Relaxed surfaces of Sr20Ag33 (C2/m)

Miller indices refer to the conventional cell with roughly a = 76.3 Å, b = 4.7 Å, c = 8.0 Å, beta = 93.0°. A slab's termination, or an adsorbate's site, needn't be the most stable one. Unless it was free, the lattice is the bulk crystal's, which may come from another functional.

A (100) slab (66 Ag and 40 Sr atoms), relaxed in r2SCAN+rVV10:
106
Lattice="7.7177 0 0 0 9.4645 0 0 0 54.2443" pbc="T T F"
Ag 0.135 9.463 8.149
Sr 2.322 2.326 9.061
Sr 2.322 7.134 9.061
Sr 6.219 2.352 9.836
Sr 6.219 7.108 9.836
Ag 0.85 4.73 10.647
Ag 3.846 4.73 10.609
Ag 3.892 9.462 10.689
Ag 0.868 9.462 10.802
Ag 3.829 2.38 12.13
Ag 3.83 7.08 12.13
Ag 0.824 2.399 12.172
Ag 0.824 7.061 12.172
Sr 6.183 4.73 13.117
Sr 6.192 9.462 13.163
Sr 2.325 4.73 13.906
Sr 2.319 9.462 13.863
Ag 4.668 2.369 14.835
Ag 7.679 2.371 14.846
Ag 4.668 7.092 14.835
Ag 7.679 7.089 14.846
Ag 4.688 4.73 16.292
Ag 7.678 4.731 16.309
Ag 4.678 9.463 16.286
Ag 7.687 9.463 16.292
Sr 2.322 2.364 17.261
Sr 2.322 7.098 17.261
Sr 6.179 2.361 18.004
Sr 6.18 7.101 18.004
Ag 0.822 4.731 18.975
Ag 3.831 4.731 18.962
Ag 0.82 9.463 18.97
Ag 3.832 9.463 18.964
Ag 0.823 2.364 20.413
Ag 3.822 2.366 20.403
Ag 0.823 7.099 20.414
Ag 3.823 7.096 20.404
Sr 6.188 4.732 21.397
Sr 6.188 9.463 21.402
Sr 2.334 -0.001 22.124
Sr 2.333 4.732 22.129
Ag 0.006 2.365 23.102
Ag 4.672 2.368 23.077
Ag 0.007 7.099 23.102
Ag 4.671 7.096 23.078
Ag 4.594 -0.001 24.629
Ag 4.597 4.732 24.636
Ag 0.115 0 24.678
Ag 0.107 4.732 24.676
Sr 2.382 2.365 25.461
Sr 2.382 7.099 25.465
Sr 6.172 2.363 25.999
Sr 6.173 7.102 26.001
Sr 0.635 0.003 28.245
Sr 0.633 4.729 28.244
Sr 4.425 0.001 28.783
Sr 4.425 4.732 28.779
Ag 2.213 2.367 29.615
Ag 6.691 2.366 29.567
Ag 2.21 7.098 29.608
Ag 6.7 7.099 29.568
Ag 6.801 0.001 31.142
Ag 6.799 4.732 31.142
Ag 2.135 4.734 31.167
Ag 2.134 9.463 31.167
Sr 4.472 2.367 32.12
Sr 4.474 7.099 32.116
Sr 0.619 2.367 32.843
Sr 0.619 7.099 32.847
Ag 2.984 0 33.841
Ag 5.984 0.003 33.831
Ag 2.984 4.734 33.841
Ag 5.984 4.732 33.831
Ag 2.975 2.367 35.28
Ag 5.986 2.367 35.274
Ag 2.976 7.099 35.283
Ag 5.985 7.099 35.269
Sr 0.628 0.005 36.24
Sr 0.627 4.73 36.24
Sr 4.485 0.002 36.984
Sr 4.485 4.733 36.983
Ag 6.847 7.1 37.936
Ag 2.128 2.368 37.958
Ag 6.838 2.368 37.953
Ag 2.119 7.1 37.952
Ag 2.139 4.739 39.41
Ag 6.845 4.741 39.398
Ag 2.139 9.462 39.41
Ag 6.846 9.459 39.398
Sr 4.481 7.1 40.339
Sr 4.488 2.368 40.381
Sr 0.615 2.368 41.081
Sr 0.623 7.1 41.127
Ag 2.977 4.751 42.114
Ag 5.983 4.77 42.072
Ag 5.982 9.431 42.072
Ag 2.977 9.45 42.115
Ag 5.939 2.368 43.442
Ag 2.915 2.368 43.555
Ag 2.96 7.1 43.635
Ag 5.957 7.101 43.598
Sr 0.588 0.014 44.408
Sr 0.588 4.722 44.409
Sr 4.485 0.041 45.183
Sr 4.485 4.696 45.183
Ag 6.672 2.368 46.095

A (51-2) slab (132 Ag and 80 Sr atoms), relaxed in r2SCAN+rVV10 with the first 90 atoms held:
212
Lattice="12.2123 0 0 2.4679 39.43 0 0 0 29.6712" pbc="T T F"
Ag 1.844 14.933 12.2
Ag 13.546 31.476 12.482
Sr 10.758 33.193 12.514
Ag 7.925 12.275 12.633
Sr 4.657 32.514 12.638
Sr 5.151 14.03 12.674
Sr 11.254 13.313 12.795
Ag 8.46 15.015 12.821
Ag 3.23 21.608 12.763
Ag 9.788 2.497 12.856
Sr 6.46 20.833 13.118
Ag 7.978 31.59 13.133
Ag 9.728 21.649 13.243
Sr 0.901 1.723 13.329
Ag 2.366 12.401 13.292
Sr 12.609 20.319 13.261
Ag 5.665 35.908 13.302
Sr 2.855 37.4 13.343
Sr 6.948 1.003 13.382
Ag 4.138 2.495 13.423
Ag 7.437 26.002 13.433
Sr 8.902 36.68 13.396
Ag 6.135 38.916 13.363
Ag 12.287 16.754 13.482
Sr 9.406 18.084 13.464
Ag 1.825 6.813 13.592
Sr 3.343 17.57 13.607
Ag 13.555 23.388 13.904
Sr 10.761 25.09 13.93
Ag 12.227 35.905 13.869
Ag 6.573 16.795 13.962
Ag 7.938 4.178 14.061
Sr 5.146 5.888 14.087
Sr 4.652 24.373 14.051
Ag 1.878 26.128 14.092
Sr 11.257 5.21 14.211
Ag 8.469 6.926 14.243
Ag 11.712 30.312 14.203
Ag 6.097 11.121 14.359
Ag 7.959 23.47 14.525
Ag 2.362 4.287 14.701
Ag 5.606 27.677 14.663
Sr 2.823 29.423 14.695
Ag 12.204 8.495 14.817
Sr 9.42 10.232 14.85
Sr 8.928 28.684 14.821
Ag 6.144 30.422 14.854
Sr 3.312 9.493 14.976
Ag 12.742 11.24 15.009
Ag 3.773 34.629 14.97
Ag 10.388 15.447 15.146
Ag 12.25 27.796 15.312
Ag 9.878 31.99 15.428
Ag 6.636 8.604 15.468
Sr 7.091 33.707 15.46
Ag 4.258 12.789 15.579
Sr 1.483 14.543 15.62
Sr 13.202 33.028 15.585
Ag 10.409 34.738 15.611
Sr 7.586 13.827 15.741
Ag 11.775 22.122 15.709
Ag 6.121 3.011 15.802
Ag 4.793 15.529 15.767
Sr 2.792 21.347 16.064
Ag 4.31 32.103 16.079
Ag 10.911 12.915 16.238
Sr 8.942 20.833 16.208
Ag 6.06 22.163 16.189
Ag 14.21 36.421 16.248
Ag 0 0 16.309
Sr 3.281 1.516 16.328
Sr 9.446 2.237 16.275
Sr 5.235 37.193 16.342
Sr 11.4 37.914 16.29
Ag 0.47 3.009 16.37
Ag 8.62 17.267 16.428
Sr 5.738 18.597 16.41
Ag 3.77 26.515 16.38
Ag 10.37 7.327 16.539
Sr 11.888 18.083 16.554
Ag 9.888 23.901 16.85
Ag 8.559 36.419 16.815
Ag 2.905 17.308 16.908
Sr 7.094 25.603 16.876
Sr 1.478 6.402 17.033
Sr 13.197 24.887 16.997
Ag 10.423 26.641 17.038
Sr 7.589 5.723 17.157
Ag 4.802 7.44 17.189
Ag 4.292 23.983 17.471
Ag 9.389 5.811 7.972
Sr 6.454 4.23 8.331
Sr 0.327 4.841 8.259
Ag 3.246 3.27 8.421
Ag 3.704 5.965 8.468
Ag 1.435 10.105 8.765
Sr 4.613 9.142 8.937
Ag 9.675 3.288 8.966
Ag 7.5 7.506 9.012
Sr 10.684 8.583 9.074
Ag 7.883 10.235 9.295
Ag 5.586 14.508 9.545
Ag 1.771 7.528 9.593
Ag 11.706 11.79 9.747
Sr 8.774 13.474 9.713
Sr 2.662 12.923 9.851
Ag 1.338 2.019 9.977
Ag 11.988 14.506 10.037
Sr 3.92 19.963 10.021
Ag 6.956 20.859 10.076
Sr 10.045 20.25 10.156
Ag 5.956 11.895 10.306
Sr 13.006 17.474 10.336
Ag 13.206 20.99 10.321
Sr 10.529 0.59 10.354
Ag 7.68 1.94 10.416
Sr 6.369 36.719 10.366
Sr 4.469 1.141 10.506
Sr 12.606 36.005 10.509
Ag 5.577 6.335 10.621
Ag 3.78 16.361 10.585
Sr 6.924 17.26 10.634
Ag 9.426 35.657 10.553
Ag 9.671 38.498 10.675
Ag 11.286 25.464 10.752
Ag 10.093 16.357 10.93
Ag 5.167 22.839 11.03
Sr 2.227 24.369 10.975
Ag 11.642 3.649 11.112
Sr 8.317 23.918 11.077
Ag 3.696 35.316 11.141
Sr 8.842 5.382 11.181
Sr 2.752 4.722 11.283
Ag 12.115 6.415 11.266
Ag 5.553 25.573 11.254
Ag 9.809 10.648 11.401
Ag 3.308 29.782 11.52
Ag 11.577 22.873 11.557
Ag 6.022 3.777 11.734
Sr 6.52 28.803 11.747
Ag 9.396 27.177 11.803
Ag 3.696 7.973 11.871
Sr 0.899 9.705 11.934
Sr 12.608 28.215 11.862
Ag 4.162 10.724 12.009
Sr 6.99 9.006 12.061
Ag 9.84 29.905 12.052
Ag 7.556 34.129 12.072
Ag 3.672 27.206 12.348
Ag 10.312 8.109 12.514
Ag 14.029 34.179 12.736
Ag 4.319 4.738 16.935
Ag 8.035 30.807 17.158
Ag 2.463 11.71 17.323
Ag 10.791 4.787 17.599
Ag 8.507 9.012 17.619
Sr 11.358 29.911 17.611
Ag 1.974 28.192 17.662
Sr 5.236 29.211 17.737
Sr 5.74 10.702 17.809
Ag 2.439 30.943 17.8
Sr 11.827 10.113 17.924
Ag 8.952 11.74 17.868
Ag 12.325 35.14 17.938
Ag 6.77 16.044 18.115
Ag 2.827 9.134 18.152
Ag 8.539 28.268 18.27
Ag 12.795 13.343 18.417
Ag 6.233 32.501 18.405
Sr 3.384 34.195 18.388
Ag 2.439 3.6 18.53
Sr 9.506 33.534 18.49
Sr 10.031 14.998 18.594
Ag 13.18 16.077 18.641
Ag 6.706 35.268 18.559
Sr 3.909 14.547 18.697
Ag 8.255 22.56 18.741
Ag 7.062 13.453 18.92
Ag 8.677 0.418 18.996
Sr 11.424 21.657 19.037
Ag 8.922 3.259 19.118
Ag 2.356 22.555 19.086
Ag 12.77 32.581 19.05
Sr 5.742 2.912 19.162
Sr 13.879 37.776 19.165
Sr 11.979 2.197 19.305
Sr 5.341 21.443 19.335
Ag 10.668 36.976 19.256
Sr 7.819 38.327 19.317
Ag 5.142 17.926 19.35
Ag 12.391 27.022 19.366
Sr 8.303 18.666 19.516
Ag 11.391 18.057 19.595
Sr 2.215 18.953 19.65
Ag 6.36 24.41 19.634
Ag 4.797 36.897 19.694
Sr 3.474 25.993 19.82
Ag 6.642 27.126 19.924
Sr 9.574 25.443 19.958
Ag 12.762 24.408 20.127
Ag 4.364 31.389 20.079
Ag 10.464 28.681 20.376
Sr 7.664 30.333 20.597
Sr 13.735 29.774 20.734
Ag 10.847 31.411 20.659
Ag 8.673 35.628 20.706
Ag 4.701 28.812 20.906
Ag 2.431 32.952 21.204
Sr 11.894 34.687 21.34
Ag 2.889 35.646 21.25
Sr 5.809 34.076 21.412
Ag 8.959 33.106 21.699

A (100) slab (33 Ag and 20 Sr atoms), relaxed in r2SCAN+rVV10 with the first 38 atoms held:
53
Lattice="4.7322 0 0 0 7.7177 0 0 0 52.7541" pbc="T T F"
Sr 0 6.206 13.193
Sr 0 2.339 13.882
Ag 2.366 4.697 14.878
Ag 2.366 7.704 14.878
Ag 0 4.697 16.321
Ag 0 7.704 16.325
Sr 2.366 2.339 17.281
Sr 2.366 6.201 18.031
Ag 0 0.838 18.996
Ag 0 3.845 18.99
Ag 2.366 0.842 20.435
Ag 2.366 3.836 20.424
Sr 0 6.201 21.419
Sr 0 2.347 22.146
Ag 2.366 0.015 23.117
Ag 2.366 4.682 23.091
Ag 0 4.597 24.648
Ag 0 0.119 24.69
Sr 2.366 2.388 25.472
Sr 2.366 6.178 26.004
Sr 0 0.628 28.241
Sr 0 4.418 28.772
Ag 2.366 2.21 29.596
Ag 2.366 6.688 29.554
Ag 0 6.791 31.127
Ag 0 2.125 31.153
Sr 2.366 4.46 32.099
Sr 2.366 0.606 32.826
Ag 0 2.971 33.82
Ag 0 5.965 33.809
Ag 2.366 5.969 35.248
Ag 2.366 2.962 35.254
Sr 0 0.606 36.214
Sr 0 4.468 36.964
Ag 2.366 2.11 37.924
Ag 2.366 6.82 37.92
Ag 0 2.11 39.366
Ag 0 6.821 39.366
Ag 0 0.172 8.154
Sr 2.366 2.337 9.056
Sr 2.366 6.256 9.851
Ag 0 3.9 10.691
Ag 0 0.897 10.798
Ag 2.366 0.837 12.213
Ag 2.366 3.864 12.154
Sr 2.366 4.466 40.33
Sr 2.366 0.607 41.071
Ag 0 2.964 42.055
Ag 0 5.966 42.055
Ag 2.366 2.94 43.549
Ag 2.366 5.988 43.549
Sr 0 0.606 44.341
Sr 0 4.464 45.103

A (71-2) slab (132 Ag and 80 Sr atoms), relaxed in r2SCAN+rVV10 with the first 79 atoms held:
212
Lattice="12.2123 0 0 -1.1996 40.052 0 0 0 27.59" pbc="T T F"
Ag 4.888 8.761 11.465
Sr 3.936 3.522 11.578
Ag 6.728 1.815 11.678
Sr 10.047 2.855 11.752
Ag 9.178 13.133 11.932
Sr 8.21 7.911 12.02
Ag 10.565 19.831 12.002
Ag 10.994 6.176 12.115
Ag 11.532 8.927 12.104
Ag 7.349 34.171 12.054
Sr 2.102 7.183 12.2
Ag 1.152 1.971 12.309
Ag 2.56 24.262 12.348
Sr 1.582 19.085 12.413
Sr 0.273 12.267 12.471
Ag 3.583 13.26 12.545
Ag 4.85 19.907 12.478
Ag 3.048 10.514 12.559
Sr 6.376 11.561 12.644
Sr 7.732 18.582 12.594
Ag 5.426 6.333 12.756
Ag 6.834 28.617 12.798
Sr 5.884 23.389 12.91
Sr 4.528 16.368 12.96
Ag 8.678 21.69 13.009
Ag 9.213 24.436 12.995
Ag 7.41 15.043 13.076
Sr 10.678 15.866 13.142
Sr -0.225 22.683 13.084
Ag 9.701 10.688 13.207
Ag 11.108 32.979 13.246
Sr 10.158 27.767 13.354
Ag 1.267 28.774 13.439
Ag 4.911 0.779 13.501
Ag 0.729 26.023 13.45
Sr 4.05 27.039 13.535
Ag 1.695 15.119 13.552
Ag 3.082 21.817 13.622
Sr 2.214 32.095 13.802
Ag 9.16 5.137 13.918
Ag 5.001 30.381 13.897
Ag 5.532 33.135 13.876
Sr 8.236 0.042 14.03
Sr 8.325 31.428 13.976
Ag 11.473 0.818 14.067
Ag 7.373 26.189 14.089
Sr 0.871 39.379 14.135
Ag 9.803 37.865 14.227
Sr 6.522 36.352 14.32
Ag 1.22 9.49 14.366
Ag 9.333 34.86 14.388
Sr 0.357 35.637 14.425
Sr 0.268 4.251 14.479
Ag -0.567 30.542 14.537
Ag 3.061 2.544 14.578
Ag 3.592 5.298 14.558
Sr 6.379 3.584 14.653
Ag 5.511 13.862 14.832
Sr 4.543 8.64 14.92
Ag 6.898 20.56 14.903
Ag 7.326 6.904 15.016
Ag 7.864 9.656 15.005
Ag 3.682 34.9 14.954
Sr 10.647 7.912 15.101
Ag 9.697 2.7 15.209
Ag 11.105 24.991 15.248
Sr 10.127 19.813 15.313
Sr 8.818 12.996 15.371
Ag -0.085 13.989 15.446
Ag 1.183 20.636 15.378
Ag 11.593 11.243 15.46
Sr 2.709 12.29 15.545
Sr 4.065 19.311 15.495
Ag 1.759 7.061 15.657
Ag 3.167 29.346 15.698
Sr 2.217 24.118 15.811
Ag 5.545 25.165 15.896
Sr 8.32 23.412 15.984
Ag 6.033 11.417 16.107
Sr 9.49 30.863 8.132
Sr 1.772 38.545 8.25
Sr 3.514 30.16 8.279
Ag 4.445 3.63 8.406
Ag 0.3 29.339 8.367
Sr 1.186 34.408 8.535
Ag 5.26 39.039 8.539
Sr 7.557 2.579 8.694
Ag 8.727 8.059 8.838
Ag 4.433 33.668 8.793
Ag 10.1 34.11 8.8
Sr 1.444 2.275 8.862
Ag 10.901 3.845 8.86
Ag 6.78 29.252 8.882
Ag 4.035 36.448 8.872
Ag -1.093 36.768 8.882
Ag 10.451 1.12 8.959
Sr 11.89 7.082 9.119
Sr 7.244 36.274 9.238
Ag 2.59 5.484 9.284
Sr 5.773 6.518 9.277
Ag 0.699 12.505 9.313
Ag 4.711 1.07 9.389
Ag 2.988 8.224 9.36
Sr 11.25 17.994 9.39
Ag 2.069 18.906 9.378
Sr 5.16 18.299 9.506
Sr 3.882 11.484 9.563
Ag 8.326 19.048 9.62
Ag 6.784 9.803 9.716
Sr 9.982 10.94 9.741
Ag 6.389 23.555 9.725
Ag 9.026 5.537 9.84
Ag 7.1 12.537 9.804
Sr 8.121 15.526 9.887
Sr 9.547 22.488 10.02
Ag 10.65 28.028 9.963
Sr 3.416 22.037 10.145
Ag 11.109 14.434 10.216
Sr 2.04 15.339 10.197
Ag 0.276 20.953 10.19
Ag 0.619 23.713 10.239
Ag 1.065 9.951 10.262
Sr 1.58 26.968 10.42
Ag 7.222 39.908 10.439
Sr 7.727 26.437 10.547
Ag 4.896 28.087 10.514
Ag 2.693 32.285 10.49
Ag 5.206 14.459 10.551
Ag 4.504 25.349 10.642
Ag 6.69 21.018 10.702
Sr 5.956 31.492 10.918
Ag 9.239 32.489 10.919
Ag 2.673 0.043 11.032
Ag 0.643 4.446 10.999
Ag 8.709 29.712 11.009
Ag 10.936 25.489 11.124
Sr -0.168 30.796 11.112
Ag 1.036 37.032 11.07
Sr 10.508 39.245 11.127
Sr 4.254 38.666 11.38
Ag 7.215 4.549 11.622
Ag 3.093 29.795 11.631
Ag 0.844 34.112 11.612
Sr 10.225 35.539 11.561
Sr 3.902 34.944 11.671
Sr 0.906 17.129 15.873
Sr 7.126 16.657 15.975
Ag 5.042 22.402 16.004
Ag 3.864 15.844 16.069
Ag 7.482 33.699 16.143
Sr 6.456 28.441 16.223
Ag 9.759 29.488 16.314
Ag 9.274 26.729 16.385
Sr 0.35 27.767 16.413
Ag 1.416 1.512 16.461
Ag 10.305 15.881 16.621
Ag -0.599 22.515 16.571
Sr 4.661 32.132 16.727
Sr 4.74 0.641 16.758
Ag 1.33 31.079 16.771
Sr 10.741 32.772 16.817
Ag 1.824 33.799 16.842
Ag 7.816 1.44 16.924
Ag 5.562 5.909 16.852
Ag 6.331 38.508 16.885
Ag 3.644 26.907 17.031
Sr 10.807 0.169 17.056
Sr 8.984 36.382 17.206
Ag 11.693 3.269 17.337
Ag 9.796 10.293 17.278
Ag 7.858 31.194 17.335
Ag 5.759 35.539 17.34
Sr 8.861 4.902 17.386
Ag -0.156 6.01 17.396
Sr 2.919 36.803 17.446
Sr 2.757 4.375 17.569
Ag 1.912 14.691 17.732
Ag -0.114 35.582 17.718
Ag 5.977 3.375 17.813
Ag 3.649 7.638 17.768
Sr 0.86 9.312 17.842
Ag 4.077 10.377 17.824
Ag 3.346 21.212 17.921
Sr 6.956 8.758 17.999
Ag 7.454 25.754 18.201
Ag 10.127 7.774 18.282
Ag 7.93 12.018 18.253
Sr 5.17 13.688 18.294
Ag 8.3 14.767 18.29
Sr 6.524 20.35 18.269
Ag 9.66 21.247 18.264
Ag -0.61 30.077 18.443
Sr 11.252 13.204 18.451
Sr 0.438 20.161 18.588
Ag 2.184 12.161 18.733
Ag 1.467 23.167 18.658
Sr 10.787 24.747 18.731
Ag 0.193 16.619 18.797
Ag 1.755 25.917 18.775
Sr 4.668 24.213 18.918
Ag 3.838 34.094 18.922
Ag 6.481 16.827 18.988
Sr 3.383 17.407 19.004
Ag 7.854 23.193 19.136
Ag 5.503 27.495 19.115
Sr 2.722 29.311 19.135
Ag 5.93 30.23 19.061
Sr 9.508 17.726 19.162
Sr 8.81 28.569 19.297
Sr 7.103 33.41 19.484
Ag 10.192 34.522 19.453
Ag -0.195 27.656 19.616

A (31-2) slab (132 Ag and 80 Sr atoms), relaxed in r2SCAN+rVV10 with the first 76 atoms held:
212
Lattice="12.2123 0 0 -6.0769 39.0278 0 0 0 27.6281" pbc="T T F"
Ag 0.075 16.919 11.317
Ag 1.333 31.675 11.431
Ag 6.097 11.236 11.767
Ag 6.573 16.924 11.799
Ag -0.009 8.583 12.025
Ag 7.437 26.145 11.967
Ag -4.234 31.739 12.088
Sr 9.42 10.313 12.189
Ag 1.343 23.502 12.238
Sr 3.312 9.566 12.259
Ag 0.529 11.306 12.423
Sr -1.451 25.198 12.393
Sr 4.652 24.474 12.46
Ag 6.121 3.041 12.593
Ag 1.878 26.221 12.633
Ag 5.665 36.032 12.583
Ag 6.636 8.643 12.682
Sr -3.31 36.795 12.735
Sr 2.855 37.518 12.737
Ag 0 0 12.871
Ag -1.824 15.49 12.878
Ag 7.959 23.537 12.864
Sr 3.281 1.51 13.004
Sr 9.446 2.233 13.006
Ag 4.258 12.807 13.109
Ag -0.5 30.385 13.059
Ag 0.015 35.987 13.149
Ag 0.47 2.995 13.159
Sr 7.586 13.83 13.349
Sr 1.483 14.554 13.282
Ag 5.606 27.722 13.319
Ag 4.793 15.525 13.503
Sr 2.823 29.461 13.483
Sr -3.285 28.715 13.553
Ag 10.37 7.288 13.653
Ag 6.144 30.445 13.717
Ag -1.302 12.883 13.775
Ag 4.271 4.626 13.921
Ag -0.437 22.104 13.943
Ag 0.038 27.791 13.975
Sr 7.589 5.643 14.149
Sr 1.478 6.329 14.076
Sr 2.792 21.304 14.238
Ag 3.773 34.631 14.15
Ag 4.802 7.352 14.31
Ag 8.62 17.209 14.293
Sr 8.942 20.781 14.343
Sr 5.738 18.536 14.376
Ag 6.06 22.108 14.425
Ag -2.334 31.965 14.408
Sr -0.324 18.013 14.48
Ag 10.907 4.686 14.568
Sr 0.99 32.988 14.642
Sr -5.121 33.675 14.569
Ag 2.43 11.526 14.743
Ag 2.905 17.214 14.775
Ag -1.803 34.692 14.797
Ag 3.77 26.434 14.943
Ag 8.536 8.873 15.002
Ag 4.31 32.029 15.065
Sr -0.356 9.856 15.235
Sr 5.752 10.603 15.165
Ag -2.325 23.792 15.215
Ag 9.074 11.595 15.4
Sr 0.985 24.764 15.436
Sr 7.094 25.488 15.37
Ag 2.453 3.33 15.57
Ag -1.79 26.51 15.609
Ag 1.998 36.322 15.559
Ag 2.968 8.933 15.659
Sr 5.235 37.084 15.712
Sr -0.813 37.807 15.714
Ag 8.545 0.29 15.847
Ag 4.292 23.827 15.84
Ag 9.015 3.285 16.135
Ag -3.653 36.277 16.125
Ag 5.703 6.728 7.967
Sr 3.987 20.362 7.99
Ag -0.424 4.162 8.214
Sr 2.774 5.113 8.218
Sr 8.855 5.728 8.184
Sr 0.843 17.78 8.241
Sr -2.103 20.623 8.227
Ag 7.009 21.191 8.31
Ag 0.023 6.846 8.475
Ag 3.869 16.924 8.539
Sr 7.001 17.628 8.499
Ag 1.073 21.342 8.532
Ag -1.028 34.03 8.505
Ag 5.159 31.46 8.713
Sr -3.875 32.436 8.74
Sr 2.219 33.061 8.657
Ag 5.981 4.143 8.774
Ag -2.058 16.862 8.905
Ag 5.531 34.15 8.979
Ag 3.802 8.331 9.121
Ag 9.952 10.971 9.078
Sr 0.916 9.986 9.193
Sr 6.993 9.412 9.268
Ag 5.179 23.139 9.309
Ag -0.949 25.78 9.258
Ag -0.54 31.444 9.262
Sr 2.22 24.716 9.372
Sr 8.288 24.217 9.464
Ag 4.182 11.031 9.611
Ag -2.879 35.818 9.646
Ag 9.896 2.804 9.692
Ag 10.291 8.328 9.688
Sr 6.337 37.142 9.713
Ag 5.501 25.861 9.771
Sr 6.903 1.398 9.934
Ag -0.639 23.128 9.855
Sr 0.198 36.554 9.939
Ag 2.017 15.29 9.997
Ag 4.004 2.639 10.105
Ag -2.603 38.751 10.146
Sr 0.797 1.899 10.151
Ag 8.028 12.576 10.23
Ag 3.269 30.113 10.182
Ag 3.547 35.669 10.165
Sr -0.977 13.736 10.293
Sr 5.126 14.21 10.256
Ag -2.832 27.426 10.428
Ag 8.403 15.315 10.468
Sr 0.378 28.499 10.525
Sr 6.463 29.031 10.482
Ag 1.889 7.039 10.653
Ag -2.467 30.146 10.725
Ag 2.277 12.632 10.772
Ag 3.172 21.794 10.792
Ag 7.973 4.339 10.944
Ag 3.616 27.472 10.944
Sr 5.166 6.048 11.14
Sr 11.292 5.391 11.187
Ag -4.753 34.359 11.152
Ag 8.45 7.084 11.297
Sr 6.355 20.943 11.317
Sr 0.352 20.461 11.352
Ag -2.594 21.776 11.353
Sr 3.352 17.826 11.486
Sr -2.821 18.268 11.455
Ag 2.362 4.402 11.569
Sr -1.47 33.373 11.632
Sr 4.674 32.711 11.691
Ag 1.835 34.382 11.838
Sr 5.836 2.495 15.883
Ag 6.746 15.806 15.915
Sr 11.871 1.766 15.977
Ag 0.634 13.118 16.123
Ag -4.142 30.669 16.07
Sr -2.195 14.836 16.233
Sr 3.916 14.133 16.283
Ag 1.942 28.011 16.322
Sr -0.886 29.738 16.424
Ag 1.118 15.878 16.509
Sr 5.224 29.012 16.493
Ag 6.808 7.57 16.669
Ag 2.408 30.755 16.694
Ag 7.203 13.154 16.777
Ag 0.684 4.935 16.868
Ag 8.224 22.326 16.977
Ag -3.703 28.041 16.958
Sr 10.047 6.506 17.106
Ag 0.154 34.905 17.086
Sr 4.001 6.014 17.158
Ag 1.054 7.63 17.219
Sr -0.824 21.442 17.223
Ag 5.084 17.598 17.342
Ag 2.343 22.318 17.343
Ag 6.253 32.238 17.392
Ag 7.141 4.933 17.476
Sr 8.315 18.424 17.451
Sr 5.341 21.167 17.532
Sr 2.156 18.815 17.62
Sr 3.434 33.88 17.601
Ag -1.214 11.886 17.72
Ag -0.808 17.587 17.703
Sr -2.679 33.436 17.671
Ag 6.586 34.97 17.682
Ag 4.898 9.178 17.822
Ag 0.135 26.734 17.946
Ag 6.34 24.115 18.039
Ag 0.494 32.305 17.977
Sr 8.164 10.235 18.239
Sr 2.087 10.795 18.158
Ag 5.281 11.875 18.305
Sr 3.456 25.657 18.346
Ag 11.052 3.612 18.369
Ag -0.866 9.254 18.354
Sr -2.673 25.096 18.445
Ag -1.6 36.627 18.402
Ag 5.021 0.486 18.532
Ag 0.518 24.07 18.525
Ag 6.622 26.808 18.548
Ag 3.137 16.047 18.657
Sr 1.555 37.317 18.653
Sr 2.181 2.852 18.84
Ag 5.318 3.295 18.833
Ag 4.712 36.719 18.798
Sr -4.405 37.834 18.83
Sr 8.345 2.123 18.931
Ag 9.076 13.381 18.949
Ag 4.296 30.966 18.852
Ag -1.84 28.236 19.121
Sr 0.247 14.476 19.246
Sr 6.335 15.11 19.215
Ag 9.579 16.066 19.18
Sr -4.619 29.987 19.395
Ag -1.43 30.928 19.391
Ag 3.385 13.467 19.467
Sr 1.49 29.334 19.453
Ag 4.663 28.386 19.648
